Relaxed structures from a DFT study of thiophene adsorbed on Si(100)-(2×1), with one OH and one H on each dimer, and every OH on the same side of the row

They can include metastable forms and reference structures, such as a clean host or a free molecule. Learned potentials proposed many of the starting structures, and made any amorphous part.

A slab (C4H28O4SSi56), relaxed in r2SCAN+rVV10 with the first 32 atoms held:
93
Lattice="10.8715 0 0 0 10.8715 0 0 0 32" pbc="T T F"
H 0.806 0.806 5.006
H 6.239 0.804 5
H 1.912 1.912 5.006
H 7.35 1.914 5
H 3.524 3.524 5.006
H 8.957 3.522 5
H 4.63 4.63 5.006
H 10.068 4.632 5
H 0.804 6.239 5
H 6.242 6.242 5.006
H 7.348 7.348 5.006
H 1.914 7.35 5
H 3.522 8.957 5
H 8.959 8.959 5.006
H 4.632 10.068 5
H 10.066 10.066 5.006
Si 0 0 5.928
Si 5.436 0 5.928
Si 2.718 2.718 5.928
Si 8.154 2.718 5.928
Si 0 5.436 5.928
Si 5.436 5.436 5.928
Si 2.718 8.154 5.928
Si 8.154 8.154 5.928
Si 4.077 1.359 7.287
Si 9.513 1.359 7.287
Si 1.359 4.077 7.287
Si 6.795 4.077 7.287
Si 4.077 6.795 7.287
Si 9.513 6.795 7.287
Si 1.359 9.513 7.287
Si 6.795 9.513 7.287
Si 8.132 0.026 8.643
Si 5.462 2.705 8.644
Si 10.846 2.74 8.643
Si 8.166 5.411 8.645
Si 2.698 5.46 8.645
Si 0.03 8.137 8.643
Si 5.412 8.175 8.646
Si 2.736 10.841 8.642
Si 1.35 1.346 9.914
Si 4.088 4.09 9.927
Si 6.778 6.784 9.93
Si 9.523 9.522 9.917
Si 6.799 1.369 10.079
Si 9.503 4.074 10.078
Si 1.369 6.803 10.081
Si 4.071 9.505 10.082
Si 2.746 2.684 11.201
Si 8.184 8.127 11.206
Si 10.867 0.006 11.265
Si 5.42 5.448 11.292
Si 5.438 0.002 11.457
Si 8.152 2.72 11.498
Si 0.003 5.434 11.451
Si 2.728 8.146 11.505
Si 1.44 3.978 12.633
Si 6.88 9.423 12.645
Si 4.017 1.421 12.722
Si 9.455 6.853 12.717
Si 1.293 9.585 12.735
Si 9.577 1.297 12.773
Si 6.721 4.148 12.754
Si 4.131 6.73 12.822
Si 2.218 0.511 13.939
Si 0.527 2.247 13.942
Si 7.665 5.946 13.947
Si 10.369 8.65 13.934
Si 8.627 10.331 13.924
Si 4.92 3.216 13.954
Si 3.153 4.88 13.957
Si 5.979 7.691 13.955
H 2.592 0.151 15.341
H 5.279 2.811 15.347
H 8.071 5.59 15.339
H 10.718 8.285 15.342
O 2.403 5.091 15.425
O 7.991 10.609 15.45
O 0.136 2.764 15.472
O 5.642 8.27 15.484
H 0.697 3.487 15.784
H 6.224 8.993 15.753
H 8.539 0.243 16.057
H 2.878 5.538 16.142
S 5.388 5.707 17.216
H 3.989 7.693 17.259
C 4.044 6.685 17.636
H 5.334 3.454 18.145
C 4.788 4.383 18.119
C 3.173 6.008 18.451
C 3.6 4.684 18.727
H 2.258 6.443 18.83
H 3.05 3.984 19.34

A slab (C4H28O4SSi56), relaxed in r2SCAN+rVV10 with the first 32 atoms held:
93
Lattice="10.8715 0 0 0 10.8715 0 0 0 32" pbc="T T F"
H 0.806 0.806 5.006
H 6.239 0.804 5
H 1.912 1.912 5.006
H 7.35 1.914 5
H 3.524 3.524 5.006
H 8.957 3.522 5
H 4.63 4.63 5.006
H 10.068 4.632 5
H 0.804 6.239 5
H 6.242 6.242 5.006
H 7.348 7.348 5.006
H 1.914 7.35 5
H 3.522 8.957 5
H 8.959 8.959 5.006
H 4.632 10.068 5
H 10.066 10.066 5.006
Si 0 0 5.928
Si 5.436 0 5.928
Si 2.718 2.718 5.928
Si 8.154 2.718 5.928
Si 0 5.436 5.928
Si 5.436 5.436 5.928
Si 2.718 8.154 5.928
Si 8.154 8.154 5.928
Si 4.077 1.359 7.287
Si 9.513 1.359 7.287
Si 1.359 4.077 7.287
Si 6.795 4.077 7.287
Si 4.077 6.795 7.287
Si 9.513 6.795 7.287
Si 1.359 9.513 7.287
Si 6.795 9.513 7.287
Si 8.132 0.026 8.643
Si 5.462 2.704 8.644
Si 10.847 2.74 8.643
Si 8.167 5.411 8.645
Si 2.699 5.46 8.645
Si 0.03 8.136 8.643
Si 5.412 8.174 8.645
Si 2.737 10.841 8.642
Si 1.35 1.347 9.914
Si 4.088 4.09 9.927
Si 6.779 6.784 9.93
Si 9.523 9.523 9.917
Si 6.8 1.368 10.079
Si 9.505 4.074 10.078
Si 1.37 6.803 10.081
Si 4.072 9.505 10.082
Si 2.745 2.685 11.202
Si 8.184 8.128 11.206
Si 10.868 0.005 11.265
Si 5.421 5.447 11.291
Si 5.439 0 11.457
Si 8.155 2.719 11.497
Si 0.005 5.434 11.452
Si 2.729 8.145 11.506
Si 1.442 3.979 12.638
Si 6.88 9.423 12.649
Si 4.018 1.42 12.72
Si 9.457 6.854 12.715
Si 1.295 9.585 12.736
Si 9.579 1.297 12.774
Si 6.725 4.148 12.752
Si 4.133 6.728 12.822
Si 2.221 0.511 13.939
Si 0.529 2.246 13.944
Si 4.925 3.212 13.95
Si 7.669 5.946 13.945
Si 10.371 8.65 13.933
Si 8.628 10.331 13.925
Si 3.16 4.877 13.959
Si 5.978 7.688 13.958
H 2.596 0.15 15.341
H 5.285 2.804 15.341
H 8.084 5.587 15.334
H 10.719 8.284 15.341
O 2.424 5.084 15.435
O 0.138 2.761 15.475
O 5.63 8.262 15.486
O 7.996 10.609 15.452
H 0.699 3.483 15.789
H 6.211 8.983 15.764
H 8.551 0.234 16.061
H 2.92 5.496 16.16
S 5.481 5.7 17.186
H 3.978 7.604 17.334
C 4.098 6.588 17.674
H 5.579 3.421 18.042
C 4.982 4.319 18.062
C 3.29 5.84 18.49
C 3.797 4.533 18.711
H 2.365 6.211 18.909
H 3.304 3.785 19.315

A slab (C4H28O4SSi56), relaxed in r2SCAN+rVV10 with the first 32 atoms held:
93
Lattice="10.8715 0 0 0 10.8715 0 0 0 32" pbc="T T F"
H 0.806 0.806 5.006
H 6.239 0.804 5
H 1.912 1.912 5.006
H 7.35 1.914 5
H 3.524 3.524 5.006
H 8.957 3.522 5
H 4.63 4.63 5.006
H 10.068 4.632 5
H 0.804 6.239 5
H 6.242 6.242 5.006
H 7.348 7.348 5.006
H 1.914 7.35 5
H 3.522 8.957 5
H 8.959 8.959 5.006
H 4.632 10.068 5
H 10.066 10.066 5.006
Si 0 0 5.928
Si 5.436 0 5.928
Si 2.718 2.718 5.928
Si 8.154 2.718 5.928
Si 0 5.436 5.928
Si 5.436 5.436 5.928
Si 2.718 8.154 5.928
Si 8.154 8.154 5.928
Si 4.077 1.359 7.287
Si 9.513 1.359 7.287
Si 1.359 4.077 7.287
Si 6.795 4.077 7.287
Si 4.077 6.795 7.287
Si 9.513 6.795 7.287
Si 1.359 9.513 7.287
Si 6.795 9.513 7.287
Si 8.129 0.021 8.645
Si 5.454 2.687 8.642
Si 10.85 2.742 8.643
Si 8.179 5.424 8.644
Si 2.694 5.457 8.643
Si 0.012 8.129 8.645
Si 5.415 8.178 8.645
Si 2.748 10.854 8.642
Si 1.371 1.368 9.917
Si 4.068 4.064 9.915
Si 6.805 6.81 9.928
Si 9.494 9.501 9.93
Si 6.787 1.35 10.083
Si 9.517 4.086 10.076
Si 1.351 6.793 10.076
Si 4.088 9.522 10.082
Si 5.465 5.401 11.202
Si 0.032 10.841 11.204
Si 2.715 2.722 11.267
Si 8.133 8.17 11.295
Si 8.154 2.719 11.454
Si 0.001 5.437 11.491
Si 2.722 8.153 11.452
Si 5.445 10.864 11.511
Si 9.599 1.27 12.637
Si 4.159 6.696 12.633
Si 4.012 1.432 12.742
Si 6.734 4.135 12.723
Si 9.443 6.864 12.743
Si 1.302 9.57 12.72
Si 1.423 4.018 12.77
Si 6.846 9.45 12.836
Si 2.21 0.501 13.931
Si 0.469 2.183 13.919
Si 4.934 3.233 13.943
Si 3.242 4.968 13.942
Si 7.648 5.929 13.944
Si 10.38 8.66 13.942
Si 5.878 7.583 13.957
Si 8.706 10.41 13.952
H 2.549 0.133 15.339
H 5.306 2.884 15.347
H 8.003 5.549 15.347
H 10.756 8.308 15.346
O 10.698 2.459 15.441
O 5.16 7.733 15.448
O 8.414 0.105 15.493
O 2.847 5.487 15.469
H 8.963 0.861 15.739
H 3.415 6.202 15.788
H 0.335 3.023 16.032
H 5.635 8.178 16.167
S 5.681 -0.001 16.907
H 7.654 9.503 17.285
C 6.615 9.589 17.559
H 3.37 0.057 17.674
C 4.294 10.384 17.78
C 5.873 8.82 18.42
C 4.537 9.275 18.544
H 6.275 7.962 18.942
H 3.789 8.803 19.166

A slab (C4H28O4SSi56), relaxed in r2SCAN+rVV10 with the first 32 atoms held:
93
Lattice="10.8715 0 0 0 10.8715 0 0 0 32" pbc="T T F"
H 0.806 0.806 5.006
H 6.239 0.804 5
H 1.912 1.912 5.006
H 7.35 1.914 5
H 3.524 3.524 5.006
H 8.957 3.522 5
H 4.63 4.63 5.006
H 10.068 4.632 5
H 0.804 6.239 5
H 6.242 6.242 5.006
H 7.348 7.348 5.006
H 1.914 7.35 5
H 3.522 8.957 5
H 8.959 8.959 5.006
H 4.632 10.068 5
H 10.066 10.066 5.006
Si 0 0 5.928
Si 5.436 0 5.928
Si 2.718 2.718 5.928
Si 8.154 2.718 5.928
Si 0 5.436 5.928
Si 5.436 5.436 5.928
Si 2.718 8.154 5.928
Si 8.154 8.154 5.928
Si 4.077 1.359 7.287
Si 9.513 1.359 7.287
Si 1.359 4.077 7.287
Si 6.795 4.077 7.287
Si 4.077 6.795 7.287
Si 9.513 6.795 7.287
Si 1.359 9.513 7.287
Si 6.795 9.513 7.287
Si 8.134 0.024 8.645
Si 5.465 2.7 8.643
Si 10.848 2.738 8.645
Si 8.173 5.405 8.642
Si 2.696 5.461 8.643
Si 0.027 8.14 8.645
Si 5.411 8.175 8.643
Si 2.731 10.847 8.645
Si 1.343 1.348 9.93
Si 4.087 4.086 9.918
Si 6.785 6.782 9.914
Si 9.524 9.526 9.927
Si 6.806 1.366 10.081
Si 9.508 4.068 10.082
Si 1.365 6.803 10.079
Si 4.068 9.509 10.078
Si 2.748 2.691 11.207
Si 8.181 8.12 11.201
Si 10.857 0.01 11.292
Si 5.432 5.44 11.265
Si 8.165 2.709 11.506
Si 0.003 5.434 11.457
Si 2.719 8.153 11.496
Si 5.441 10.869 11.451
Si 1.444 3.986 12.65
Si 6.877 9.413 12.636
Si 4.021 1.417 12.715
Si 6.73 4.148 12.736
Si 9.453 6.854 12.718
Si 9.568 1.291 12.823
Si 4.142 6.731 12.773
Si 1.289 9.582 12.752
Si 2.233 0.508 13.945
Si 4.934 3.213 13.933
Si 3.192 4.894 13.925
Si 7.656 5.946 13.938
Si 5.964 7.681 13.943
Si 10.36 8.645 13.949
Si 0.543 2.25 13.959
Si 8.594 10.31 13.958
H 2.648 0.149 15.334
H 5.282 2.847 15.341
H 8.032 5.586 15.34
H 10.72 8.235 15.339
O 7.854 10.515 15.433
O 0.199 2.82 15.49
O 2.561 5.173 15.452
O 5.574 8.197 15.474
H 0.778 3.541 15.766
H 6.136 8.919 15.786
H 3.115 5.672 16.06
H 8.349 0.054 16.159
S 0.037 0.223 17.184
H 9.437 2.151 17.334
C 9.539 1.132 17.67
H 0.092 8.809 18.027
C 10.382 9.717 18.049
C 8.713 0.391 18.477
C 9.197 9.947 18.693
H 7.792 0.775 18.892
H 8.689 9.203 19.29

A slab (C4H28O4SSi56), relaxed in r2SCAN+rVV10 with the first 32 atoms held:
93
Lattice="10.8715 0 0 0 10.8715 0 0 0 32" pbc="T T F"
H 0.806 0.806 5.006
H 6.239 0.804 5
H 1.912 1.912 5.006
H 7.35 1.914 5
H 3.524 3.524 5.006
H 8.957 3.522 5
H 4.63 4.63 5.006
H 10.068 4.632 5
H 0.804 6.239 5
H 6.242 6.242 5.006
H 7.348 7.348 5.006
H 1.914 7.35 5
H 3.522 8.957 5
H 8.959 8.959 5.006
H 4.632 10.068 5
H 10.066 10.066 5.006
Si 0 0 5.928
Si 5.436 0 5.928
Si 2.718 2.718 5.928
Si 8.154 2.718 5.928
Si 0 5.436 5.928
Si 5.436 5.436 5.928
Si 2.718 8.154 5.928
Si 8.154 8.154 5.928
Si 4.077 1.359 7.287
Si 9.513 1.359 7.287
Si 1.359 4.077 7.287
Si 6.795 4.077 7.287
Si 4.077 6.795 7.287
Si 9.513 6.795 7.287
Si 1.359 9.513 7.287
Si 6.795 9.513 7.287
Si 8.128 0.022 8.646
Si 5.459 2.691 8.643
Si 10.853 2.733 8.644
Si 8.172 5.426 8.645
Si 2.692 5.458 8.641
Si 0.018 8.132 8.645
Si 5.43 8.172 8.643
Si 2.733 10.856 8.642
Si 1.348 1.35 9.942
Si 4.07 4.07 9.912
Si 9.502 9.507 9.926
Si 6.815 6.814 9.953
Si 4.091 9.522 10.049
Si 6.793 1.352 10.086
Si 9.511 4.079 10.058
Si 1.354 6.795 10.077
Si 2.722 2.709 11.248
Si 5.442 5.422 11.219
Si 8.179 8.175 11.307
Si 10.86 10.839 11.258
Si 2.743 8.166 11.432
Si 8.165 2.722 11.457
Si 10.861 5.425 11.466
Si 5.429 10.858 11.482
Si 9.59 1.292 12.709
Si 4.014 1.427 12.736
Si 1.423 4.008 12.722
Si 6.722 4.136 12.704
Si 4.135 6.711 12.678
Si 1.331 9.578 12.699
Si 9.45 6.835 12.758
Si 6.83 9.429 12.771
Si 2.218 0.508 13.94
Si 0.495 2.22 13.947
Si 4.923 3.237 13.925
Si 3.217 4.939 13.927
Si 7.636 5.908 13.944
Si 5.896 7.593 13.949
Si 0.019 8.174 14.045
Si 8.192 10.845 14.074
H 1.002 7.221 14.649
O 7.083 1.018 14.758
H 7.431 1.828 15.143
H 2.574 0.129 15.343
H 7.953 5.494 15.343
H 5.253 2.944 15.352
O 10.829 2.612 15.475
O 2.771 5.336 15.482
O 5.311 7.866 15.486
C 10.216 9.068 15.597
C 9.043 10.091 15.626
H 0.472 3.278 15.943
H 3.309 6.021 15.896
H 0.233 9.551 16.012
H 9.424 0.15 16.081
H 5.986 8.232 16.075
C 7.971 9.55 16.53
H 7.065 10.118 16.709
S 9.794 7.696 16.778
C 8.244 8.391 17.139
H 7.606 7.878 17.849
